Relaxed structures: Rb2Pt3Se4

In Rb2Pt3Se4, every Rb atom was replaced by Na or K. Each began in the structure of Rb2Pt3Se4, and the atoms and the lattice relaxed within its symmetry.

Rb2Pt3Se4 (Fmmm), relaxed in HSE06 (our DFT code):
{"group": "Fmmm", "cell": {"a": 6.633, "b": 11.324, "c": 13.68}, "sites": [["Pt", "4a", 0, 0, 0], ["Pt", "8e", 0.25, 0.25, 0], ["Rb", "8i", 0, 0, 0.3551], ["Se", "16m", 0, 0.1674, 0.1146]]}

Rb2Pt3Se4 (Fmmm), relaxed in LDA (GPAW):
{"group": "Fmmm", "cell": {"a": 6.434, "b": 11.222, "c": 12.597}, "sites": [["Pt", "4a", 0, 0, 0], ["Pt", "8e", 0.25, 0.25, 0], ["Rb", "8i", 0, 0, 0.3576], ["Se", "16m", 0, 0.1663, 0.1253]]}

Rb2Pt3Se4 (Fmmm), relaxed in vdW-DF3-opt2 (Quantum ESPRESSO):
{"group": "Fmmm", "cell": {"a": 6.531, "b": 11.422, "c": 12.875}, "sites": [["Pt", "4a", 0, 0, 0], ["Pt", "8e", 0.25, 0.25, 0], ["Rb", "8i", 0, 0, 0.3578], ["Se", "16m", 0, 0.1659, 0.1244]]}

Rb2Pt3Se4 (Fmmm), relaxed in vdW-DF-cx (SIESTA):
{"group": "Fmmm", "cell": {"a": 6.527, "b": 11.315, "c": 13.061}, "sites": [["Pt", "4a", 0, 0, 0], ["Pt", "8e", 0.25, 0.25, 0], ["Rb", "8i", 0, 0, 0.359], ["Se", "16m", 0, 0.1668, 0.1258]]}

Na2Pt3Se4 (Fmmm), unstable to distortion according to a learned potential, relaxed in PBEsol (our DFT code):
{"group": "Fmmm", "cell": {"a": 5.904, "b": 11.522, "c": 11.912}, "sites": [["Na", "8h", 0, 0.1373, 0.5], ["Pt", "4a", 0, 0, 0], ["Pt", "8d", 0.25, 0, 0.25], ["Se", "16m", 0, 0.14, 0.1548]]}

Na2Pt3Se4 (Fmmm), unstable to distortion according to a learned potential, relaxed in r2SCAN (our DFT code):
{"group": "Fmmm", "cell": {"a": 5.947, "b": 11.731, "c": 12.034}, "sites": [["Na", "8h", 0, 0.1398, 0.5], ["Pt", "4a", 0, 0, 0], ["Pt", "8d", 0.25, 0, 0.25], ["Se", "16m", 0, 0.1373, 0.1541]]}

Na2Pt3Se4 (Fmmm), unstable to distortion according to a learned potential, relaxed in vdW-DF3-opt2 (Quantum ESPRESSO) (doubtful: it relaxed to a cell whose proportions differ from the given one's by over 8%):
{"group": "Fmmm", "cell": {"a": 5.761, "b": 11.468, "c": 12.212}, "sites": [["Na", "8h", 0, 0.1371, 0.5], ["Pt", "4a", 0, 0, 0], ["Pt", "8d", 0.25, 0, 0.25], ["Se", "16m", 0, 0.1429, 0.1513]]}

Na2Pt3Se4 (Fmmm), unstable to distortion according to a learned potential, relaxed in vdW-DF-cx (SIESTA):
{"group": "Fmmm", "cell": {"a": 5.784, "b": 11.617, "c": 12.064}, "sites": [["Na", "8h", 0, 0.1342, 0.5], ["Pt", "4a", 0, 0, 0], ["Pt", "8d", 0.25, 0, 0.25], ["Se", "16m", 0, 0.1446, 0.152]]}

K2Pt3Se4 (Fmmm), relaxed in PBEsol (our DFT code):
{"group": "Fmmm", "cell": {"a": 6.455, "b": 11.314, "c": 12.615}, "sites": [["K", "8i", 0, 0, 0.3596], ["Pt", "4a", 0, 0, 0], ["Pt", "8e", 0.25, 0.25, 0], ["Se", "16m", 0, 0.1655, 0.126]]}

K2Pt3Se4 (Fmmm), relaxed in r2SCAN (our DFT code):
{"group": "Fmmm", "cell": {"a": 6.471, "b": 11.417, "c": 12.869}, "sites": [["K", "8i", 0, 0, 0.3587], ["Pt", "4a", 0, 0, 0], ["Pt", "8e", 0.25, 0.25, 0], ["Se", "16m", 0, 0.1646, 0.1241]]}

K2Pt3Se4 (Fmmm), relaxed in LDA (GPAW) (doubtful: it relaxed to a cell whose proportions differ from the given one's by over 8%):
{"group": "Fmmm", "cell": {"a": 6.248, "b": 11.365, "c": 12.074}, "sites": [["K", "8i", 0, 0, 0.3602], ["Pt", "4a", 0, 0, 0], ["Pt", "8e", 0.25, 0.25, 0], ["Se", "16m", 0, 0.1628, 0.1319]]}

K2Pt3Se4 (Fmmm), relaxed in vdW-DF3-opt2 (Quantum ESPRESSO) (doubtful: it relaxed to a cell whose proportions differ from the given one's by over 8%):
{"group": "Fmmm", "cell": {"a": 6.347, "b": 11.547, "c": 12.358}, "sites": [["K", "8i", 0, 0, 0.3604], ["Pt", "4a", 0, 0, 0], ["Pt", "8e", 0.25, 0.25, 0], ["Se", "16m", 0, 0.1626, 0.1308]]}

K2Pt3Se4 (Fmmm), relaxed in vdW-DF-cx (SIESTA):
{"group": "Fmmm", "cell": {"a": 6.398, "b": 11.365, "c": 12.665}, "sites": [["K", "8i", 0, 0, 0.3617], ["Pt", "4a", 0, 0, 0], ["Pt", "8e", 0.25, 0.25, 0], ["Se", "16m", 0, 0.1644, 0.1307]]}

K2Pt3Se4 (Fmmm), held on the lattice of Rb2Pt3Se4, relaxed in HSE06 (our DFT code):
{"group": "Fmmm", "cell": {"a": 6.633, "b": 11.325, "c": 13.686}, "sites": [["K", "8i", 0, 0, 0.3602], ["Pt", "4a", 0, 0, 0], ["Pt", "8e", 0.25, 0.25, 0], ["Se", "16m", 0, 0.1672, 0.1149]]}

K2Pt3Se4 (Fmmm), held on the lattice of Rb2Pt3Se4, relaxed in PBEsol (our DFT code):
{"group": "Fmmm", "cell": {"a": 6.568, "b": 11.274, "c": 13.113}, "sites": [["K", "8i", 0, 0, 0.3611], ["Pt", "4a", 0, 0, 0], ["Pt", "8e", 0.25, 0.25, 0], ["Se", "16m", 0, 0.167, 0.1206]]}

K2Pt3Se4 (Fmmm), held on the lattice of Rb2Pt3Se4, relaxed in r2SCAN (our DFT code):
{"group": "Fmmm", "cell": {"a": 6.598, "b": 11.358, "c": 13.395}, "sites": [["K", "8i", 0, 0, 0.3603], ["Pt", "4a", 0, 0, 0], ["Pt", "8e", 0.25, 0.25, 0], ["Se", "16m", 0, 0.1665, 0.1187]]}

K2Pt3Se4 (Fmmm), held on the lattice of Rb2Pt3Se4, relaxed in vdW-DF3-opt2 (Quantum ESPRESSO):
{"group": "Fmmm", "cell": {"a": 6.531, "b": 11.422, "c": 12.875}, "sites": [["K", "8i", 0, 0, 0.3598], ["Pt", "4a", 0, 0, 0], ["Pt", "8e", 0.25, 0.25, 0], ["Se", "16m", 0, 0.1654, 0.1248]]}

K2Pt3Se4 (Fmmm), held on the lattice of Rb2Pt3Se4, relaxed in vdW-DF-cx (SIESTA):
{"group": "Fmmm", "cell": {"a": 6.527, "b": 11.314, "c": 13.063}, "sites": [["K", "8i", 0, 0, 0.3619], ["Pt", "4a", 0, 0, 0], ["Pt", "8e", 0.25, 0.25, 0], ["Se", "16m", 0, 0.1662, 0.1261]]}
